Relaxed surfaces of La2Ni4CuGe3 (P4mm)

Miller indices refer to the conventional cell with roughly a = 4.2 Å, c = 9.8 Å. A slab's termination, or an adsorbate's site, needn't be the most stable one. Unless it was free, the lattice is the bulk crystal's, which may come from another functional.

A (103) slab (3 Cu, 9 Ge, 6 La and 12 Ni atoms), relaxed in RPBE with the first 10 atoms held:
30
Lattice="4.2285 0 0 0 16.1533 0 0 0 22.203" pbc="T T F"
Ni 2.114 14.359 10.438
Ni 0 6.297 10.456
Ge 0 3.905 10.838
Ge 2.114 12.028 10.896
La 2.114 1.397 11.071
La 0 9.532 11.145
Ge 2.114 7.014 11.365
Cu 0 15.174 11.472
Ni 0 12.699 11.747
Ni 2.114 4.637 11.765
Ge 0 7.104 8.22
Ge 2.114 15.179 8.189
Ni 2.114 1.337 8.324
Ni 0 9.442 8.343
Ge 2.114 10.437 8.529
La 2.114 4.762 8.567
La 0 12.878 8.629
Cu 0 2.371 8.843
Ni 0 15.996 9.038
Ni 2.114 7.983 9.075
Ni 0 2.98 13.119
Ni 2.114 10.974 13.101
La 2.114 14.184 13.514
Ge 0 0.532 13.551
La 0 6.183 13.684
Ge 2.114 8.562 13.773
Ni 0 9.582 13.822
Ni 2.114 1.477 13.904
Ge 2.114 3.819 14.011
Cu 0 11.955 14.043

A (103) slab (3 Cu, 9 Ge, 6 La and 12 Ni atoms), relaxed in RPBE with the first 16 atoms held:
30
Lattice="4.2285 0 0 0 16.1533 0 0 0 22.203" pbc="T T F"
Ge 2.114 15.179 6.939
Ge 0 7.104 6.97
Ni 2.114 1.337 7.074
Ni 0 9.442 7.093
La 2.114 4.762 7.317
Ge 2.114 10.437 7.279
La 0 12.878 7.379
Cu 0 2.371 7.593
Ni 2.114 7.983 7.825
Ni 0 15.996 7.788
Ni 0 6.297 9.206
Ni 2.114 14.359 9.188
Ge 0 3.905 9.588
Ge 2.114 12.028 9.646
La 2.114 1.397 9.821
La 0 9.532 9.895
Ge 2.114 7.011 10.123
Cu 0 15.285 10.165
Ni 0 12.865 10.354
Ni 2.114 4.623 10.511
Ni 0 2.993 11.874
Ni 2.114 10.919 11.854
La 2.114 14.202 12.222
Ge 0 0.549 12.304
La 0 6.174 12.435
Ge 2.114 8.539 12.536
Ni 0 9.565 12.584
Cu 0 11.956 12.607
Ni 2.114 1.487 12.662
Ge 2.114 3.823 12.768

A (103) slab (3 Cu, 9 Ge, 6 La and 12 Ni atoms), relaxed in RPBE with the first 16 atoms held:
30
Lattice="4.2285 0 0 0 16.1533 0 0 0 22.203" pbc="T T F"
Ge 2.114 3.819 6.942
Cu 0 11.955 6.91
Ni 2.114 1.477 7.049
Ni 0 9.582 7.131
Ge 2.114 8.562 7.18
La 0 6.183 7.269
Ge 0 0.532 7.402
La 2.114 14.184 7.439
Ni 0 2.98 7.834
Ni 2.114 10.974 7.852
Ni 2.114 4.637 9.188
Ni 0 12.699 9.206
Cu 0 15.174 9.481
Ge 2.114 7.014 9.588
La 0 9.532 9.808
La 2.114 1.397 9.882
Ge 0 3.921 10.095
Ge 2.114 11.959 10.059
Ni 0 6.277 10.457
Ni 2.114 14.299 10.489
Ni 2.114 7.982 11.879
Ni 0 16.008 11.907
Cu 0 2.377 12.097
La 0 12.875 12.317
La 2.114 4.755 12.376
Ge 2.114 10.429 12.425
Ni 2.114 1.337 12.625
Ni 0 9.432 12.612
Ge 0 7.092 12.703
Ge 2.114 15.173 12.722

A (103) slab with CO added as an adsorbate (1 C, 6 Cu, 18 Ge, 12 La, 24 Ni and 1 O atoms), relaxed in RPBE with the first 32 atoms held:
62
Lattice="8.457 0 0 0 16.1533 0 0 0 22.203" pbc="T T F"
Ge 2.114 3.819 6.942
Ge 6.343 3.819 6.942
Cu 0 11.955 6.91
Cu 4.229 11.955 6.91
Ni 2.114 1.477 7.049
Ni 6.343 1.477 7.049
Ni 0 9.582 7.131
Ni 4.229 9.582 7.131
Ge 2.114 8.562 7.18
Ge 6.343 8.562 7.18
La 0 6.183 7.269
La 4.229 6.183 7.269
Ge 0 0.532 7.402
Ge 4.229 0.532 7.402
La 2.114 14.184 7.439
La 6.343 14.184 7.439
Ni 0 2.98 7.834
Ni 4.229 2.98 7.834
Ni 2.114 10.974 7.852
Ni 6.343 10.974 7.852
Ni 2.114 4.637 9.188
Ni 6.343 4.637 9.188
Ni 0 12.699 9.206
Ni 4.229 12.699 9.206
Cu 0 15.174 9.481
Cu 4.229 15.174 9.481
Ge 2.114 7.014 9.588
Ge 6.343 7.014 9.588
La 0 9.532 9.808
La 4.229 9.532 9.808
La 2.114 1.397 9.882
La 6.343 1.397 9.882
Ge 0.009 3.903 10.108
Ge 4.22 3.903 10.107
Ge 2.114 11.925 10.054
Ge 6.343 11.993 10.058
Ni 4.23 6.256 10.428
Ni 8.456 6.257 10.429
Ni 2.114 14.259 10.395
Ni 6.342 14.344 10.531
Ni 2.114 8.029 11.88
Ni 6.343 8.038 11.875
Ni 4.273 16.024 11.878
Ni 8.412 16.024 11.879
Cu 0.018 2.361 12.103
Cu 4.211 2.36 12.102
La 0.006 12.912 12.306
La 4.222 12.912 12.307
La 2.114 4.842 12.386
La 6.342 4.787 12.351
Ge 2.114 10.469 12.412
Ge 6.343 10.475 12.415
Ni 6.343 1.357 12.621
Ni 4.23 9.481 12.615
Ni 8.455 9.481 12.615
Ge 2.114 15.267 12.554
Ge 4.24 7.144 12.656
Ge 8.444 7.143 12.657
Ge 6.342 15.197 12.775
Ni 2.115 1.396 13.043
C 2.118 2.623 14.28
O 2.119 3.562 15.009

A (103) slab with CO added as an adsorbate (1 C, 6 Cu, 18 Ge, 12 La, 24 Ni and 1 O atoms), relaxed in RPBE with the first 32 atoms held:
62
Lattice="8.457 0 0 0 16.1533 0 0 0 22.203" pbc="T T F"
Ge 2.114 15.179 6.939
Ge 6.343 15.179 6.939
Ge 0 7.104 6.97
Ge 4.229 7.104 6.97
Ni 2.114 1.337 7.074
Ni 6.343 1.337 7.074
Ni 0 9.442 7.093
Ni 4.229 9.442 7.093
La 2.114 4.762 7.317
La 6.343 4.762 7.317
Ge 2.114 10.437 7.279
Ge 6.343 10.437 7.279
La 0 12.878 7.379
La 4.229 12.878 7.379
Cu 0 2.371 7.593
Cu 4.229 2.371 7.593
Ni 2.114 7.983 7.825
Ni 6.343 7.983 7.825
Ni 0 15.996 7.788
Ni 4.229 15.996 7.788
Ni 0 6.297 9.206
Ni 4.229 6.297 9.206
Ni 2.114 14.359 9.188
Ni 6.343 14.359 9.188
Ge 0 3.905 9.588
Ge 4.229 3.905 9.588
Ge 2.114 12.028 9.646
Ge 6.343 12.028 9.646
La 2.114 1.397 9.821
La 6.343 1.397 9.821
La 0 9.532 9.895
La 4.229 9.532 9.895
Ge 2.114 7.005 10.123
Ge 6.343 7.03 10.122
Cu 0.008 15.277 10.155
Cu 4.221 15.276 10.155
Ni 0 12.858 10.359
Ni 4.229 12.857 10.359
Ni 2.114 4.606 10.53
Ni 6.343 4.653 10.488
Ni 0.016 2.982 11.857
Ni 4.212 2.982 11.857
Ni 2.114 10.924 11.854
Ni 6.342 10.922 11.852
Ge 0.035 0.578 12.25
Ge 4.193 0.578 12.25
La 2.114 14.211 12.233
La 6.343 14.211 12.211
La 0.005 6.162 12.432
La 4.224 6.162 12.432
Ge 2.115 8.54 12.531
Ge 6.343 8.533 12.532
Ni 6.343 1.458 12.625
Ni -0.001 9.562 12.582
Ni 4.23 9.562 12.582
Cu 0 11.956 12.613
Cu 4.228 11.956 12.614
Ge 6.343 3.797 12.729
Ge 2.114 3.767 12.787
Ni 2.114 1.418 13.114
C 2.114 1.3 14.894
O 2.114 1.181 16.051

A (103) slab (6 Cu, 18 Ge, 12 La and 24 Ni atoms), relaxed in RPBE with the first 32 atoms held:
60
Lattice="8.457 0 0 0 16.1533 0 0 0 22.203" pbc="T T F"
Ge 2.114 3.819 6.942
Ge 6.343 3.819 6.942
Cu 0 11.955 6.91
Cu 4.229 11.955 6.91
Ni 2.114 1.477 7.049
Ni 6.343 1.477 7.049
Ni 0 9.582 7.131
Ni 4.229 9.582 7.131
Ge 2.114 8.562 7.18
Ge 6.343 8.562 7.18
La 0 6.183 7.269
La 4.229 6.183 7.269
Ge 0 0.532 7.402
Ge 4.229 0.532 7.402
La 2.114 14.184 7.439
La 6.343 14.184 7.439
Ni 0 2.98 7.834
Ni 4.229 2.98 7.834
Ni 2.114 10.974 7.852
Ni 6.343 10.974 7.852
Ni 2.114 4.637 9.188
Ni 6.343 4.637 9.188
Ni 0 12.699 9.206
Ni 4.229 12.699 9.206
Cu 0 15.174 9.481
Cu 4.229 15.174 9.481
Ge 2.114 7.014 9.588
Ge 6.343 7.014 9.588
La 0 9.532 9.808
La 4.229 9.532 9.808
La 2.114 1.397 9.882
La 6.343 1.397 9.882
Ge 0 3.924 10.097
Ge 4.229 3.924 10.097
Ge 2.114 11.964 10.06
Ge 6.343 11.964 10.058
Ni 0 6.279 10.461
Ni 4.229 6.28 10.461
Ni 2.114 14.31 10.49
Ni 6.343 14.309 10.487
Ni 2.114 7.988 11.879
Ni 6.343 7.989 11.879
Ni 0 16.009 11.899
Ni 4.228 16.009 11.899
Cu 0.001 2.382 12.09
Cu 4.228 2.382 12.09
La 0.001 12.893 12.314
La 4.227 12.893 12.314
La 2.114 4.759 12.38
La 6.343 4.761 12.378
Ge 2.114 10.441 12.414
Ge 6.343 10.44 12.418
Ni 6.343 1.35 12.609
Ni 2.114 1.351 12.601
Ni 0 9.442 12.614
Ni 4.228 9.442 12.614
Ge -0.001 7.104 12.701
Ge 4.229 7.104 12.702
Ge 2.114 15.188 12.727
Ge 6.343 15.186 12.722
